Relaxed structures: Immm Na2PtO2(001) on Pa-3 RuTe2(110)

4 cells of Na2PtO2(001) on 1 of RuTe2(110), with [100] along [001]; the film is strained by +2.3% and +0.0% in the plane and −0.9% along its normal. The learned potential PET-MAD placed the film on the substrate, for up to three pairs of terminations. DFT then relaxed up to 6 Å on each side of the interface, with the rest of the substrate held and the rest of the film rigid, and the same atoms of each slab alone.

The interface (32 Na, 32 O, 16 Pt, 20 Ru and 40 Te atoms), relaxed in r2SCAN+rVV10:
140
Lattice="6.4169 0 0 0 9.0749 0 0 0 56" pbc="T T F"
Te 2.891 9.025 7.192
Te 5.699 1.114 8.247
Te 0.91 3.412 8.29
Ru 3.205 2.182 8.464
Ru 3.142 6.891 8.52
Te 4.08 4.56 9.331
Te 0.74 6.814 9.364
Te 2.368 1.148 10.616
Ru 0.025 4.544 10.579
Te 4.03 7.927 10.631
Ru 6.405 9.067 10.575
Te 5.598 2.277 11.674
Te 2.407 4.547 11.698
Ru 3.208 2.269 12.844
Te 5.603 5.655 12.844
Ru 3.208 6.806 12.844
Te 0.814 7.957 12.844
Te 4.022 0 13.961
Te 0.814 2.269 13.995
Ru 0 0 15.112
Te 4.022 3.386 15.112
Ru 0 4.537 15.112
Te 2.395 5.688 15.112
Te 5.603 6.806 16.23
Te 2.395 0 16.263
Te 5.603 1.118 17.381
Ru 3.208 2.269 17.381
Te 0.814 3.42 17.381
Ru 3.208 6.806 17.381
Te 4.022 4.537 18.499
Te 0.814 6.806 18.532
Ru 0 0 19.65
Te 2.395 1.151 19.65
Ru 0 4.537 19.65
Te 4.022 7.924 19.65
Te 5.603 2.269 20.767
Te 2.395 4.537 20.801
Ru 3.208 2.269 21.919
Te 5.603 5.655 21.919
Ru 3.208 6.806 21.919
Te 0.814 7.957 21.919
Te 4.022 0 23.036
Te 0.814 2.269 23.069
Te 4.014 3.392 24.21
Ru 6.415 4.54 24.174
Te 2.402 5.694 24.194
Ru 6.415 9.067 24.191
Te 2.401 0 25.348
Te 5.614 6.793 25.308
Te 5.57 1.122 26.421
Te 0.807 3.421 26.383
Ru 3.18 2.266 26.478
Ru 3.238 6.809 26.458
Te 0.872 6.804 27.629
Te 3.886 4.534 27.788
Ru 6.377 4.498 28.496
Ru 6.383 0.055 28.57
Te 4.129 7.867 28.701
Te 2.479 1.121 28.795
Te 6.09 2.34 29.706
Na 4.298 5.357 31.359
Na 1.118 5.382 31.521
Na 4.357 0.767 31.715
Na 1.264 0.818 31.909
O 1.24 7.59 32.13
O 1.281 3.2 32.205
O 4.462 3.18 32.194
O 4.456 7.552 32.15
Pt 2.869 3.051 33.433
Pt 6.076 3.059 33.428
Pt 2.848 7.549 33.385
Pt 6.054 7.549 33.39
O 4.479 2.95 34.714
O 1.259 2.958 34.717
O 1.247 7.528 34.675
O 4.449 7.51 34.681
Na 4.462 0.7 35.025
Na 1.252 5.249 34.997
Na 4.466 5.242 34.98
Na 1.25 0.708 35.057
Na 2.867 2.976 36.407
Na 6.069 2.976 36.41
Na 2.853 7.507 36.383
Na 6.057 7.507 36.382
O 2.857 0.702 36.738
O 6.063 0.701 36.739
O 2.857 5.245 36.734
O 6.064 5.246 36.735
Pt 1.252 0.705 38.027
Pt 4.46 0.705 38.027
Pt 1.252 5.242 38.027
Pt 4.46 5.242 38.027
O 2.856 0.705 39.327
O 6.065 0.705 39.327
O 2.856 5.242 39.327
O 6.065 5.242 39.327
Na 2.856 2.974 39.661
Na 6.065 2.974 39.661
Na 2.856 7.511 39.661
Na 6.065 7.511 39.661
Na 1.252 0.705 41.026
Na 4.46 0.705 41.026
Na 1.252 5.242 41.026
Na 4.46 5.242 41.026
O 1.252 2.973 41.361
O 4.46 2.973 41.361
O 1.252 7.511 41.361
O 4.46 7.511 41.361
Pt 2.856 2.974 42.661
Pt 6.065 2.974 42.661
Pt 2.856 7.511 42.661
Pt 6.065 7.511 42.661
O 1.252 2.974 43.961
O 4.46 2.974 43.961
O 1.252 7.511 43.961
O 4.46 7.511 43.961
Na 1.258 0.704 44.328
Na 4.466 0.704 44.328
Na 1.258 5.242 44.328
Na 4.466 5.242 44.328
Na 2.853 2.974 45.65
Na 6.062 2.974 45.65
Na 2.853 7.512 45.65
Na 6.062 7.512 45.65
O 2.861 0.706 46.054
O 6.069 0.706 46.054
O 2.861 5.244 46.054
O 6.069 5.244 46.054
Pt 1.256 0.705 47.357
Pt 4.464 0.705 47.357
Pt 1.256 5.242 47.357
Pt 4.464 5.242 47.357
O 2.861 0.715 48.63
O 6.069 0.715 48.63
O 2.861 5.252 48.63
O 6.069 5.252 48.63
Na 2.856 2.984 48.808
Na 6.064 2.984 48.808
Na 2.856 7.522 48.808
Na 6.064 7.522 48.808

The strained slab of Immm Na2PtO2(001) alone (32 Na, 32 O and 16 Pt atoms), relaxed in r2SCAN+rVV10:
80
Lattice="6.4169 0 0 0 9.0749 0 0 0 30.24" pbc="T T F"
Na 1.228 0.719 6.676
Na 4.436 0.719 6.68
Na 1.231 5.257 6.679
Na 4.439 5.256 6.679
O 1.237 2.989 6.837
O 4.445 2.988 6.837
O 1.236 7.526 6.836
O 4.445 7.526 6.838
Pt 2.84 2.977 8.121
Pt 6.049 2.977 8.121
Pt 2.84 7.515 8.12
Pt 6.049 7.515 8.12
O 1.236 2.966 9.427
O 4.445 2.966 9.427
O 1.236 7.503 9.426
O 4.445 7.503 9.426
Na 1.238 0.698 9.82
Na 4.447 0.698 9.821
Na 1.238 5.235 9.821
Na 4.445 5.234 9.821
Na 2.843 2.965 11.138
Na 6.05 2.966 11.137
Na 2.841 7.503 11.137
Na 6.05 7.503 11.137
O 2.841 0.696 11.51
O 6.049 0.696 11.51
O 2.841 5.234 11.51
O 6.049 5.234 11.51
Pt 1.236 0.694 12.802
Pt 4.444 0.694 12.802
Pt 1.236 5.231 12.802
Pt 4.444 5.231 12.802
O 2.84 0.694 14.103
O 6.049 0.694 14.103
O 2.84 5.232 14.103
O 6.049 5.232 14.103
Na 2.84 2.963 14.437
Na 6.049 2.963 14.437
Na 2.84 7.5 14.437
Na 6.049 7.5 14.437
Na 1.236 0.694 15.802
Na 4.444 0.694 15.802
Na 1.236 5.231 15.802
Na 4.444 5.231 15.802
O 1.236 2.963 16.136
O 4.444 2.963 16.136
O 1.236 7.5 16.136
O 4.444 7.5 16.136
Pt 2.84 2.963 17.436
Pt 6.049 2.963 17.436
Pt 2.84 7.5 17.436
Pt 6.049 7.5 17.436
O 1.236 2.963 18.736
O 4.444 2.963 18.736
O 1.236 7.5 18.736
O 4.444 7.5 18.736
Na 1.242 0.693 19.104
Na 4.45 0.693 19.104
Na 1.242 5.231 19.104
Na 4.45 5.231 19.104
Na 2.837 2.964 20.426
Na 6.046 2.964 20.426
Na 2.837 7.501 20.426
Na 6.046 7.501 20.426
O 2.845 0.696 20.829
O 6.053 0.696 20.829
O 2.845 5.233 20.829
O 6.053 5.233 20.829
Pt 1.24 0.694 22.133
Pt 4.448 0.694 22.133
Pt 1.24 5.231 22.133
Pt 4.448 5.231 22.133
O 2.845 0.704 23.406
O 6.053 0.704 23.406
O 2.845 5.242 23.406
O 6.053 5.242 23.406
Na 2.84 2.974 23.584
Na 6.048 2.974 23.584
Na 2.84 7.511 23.584
Na 6.048 7.511 23.584
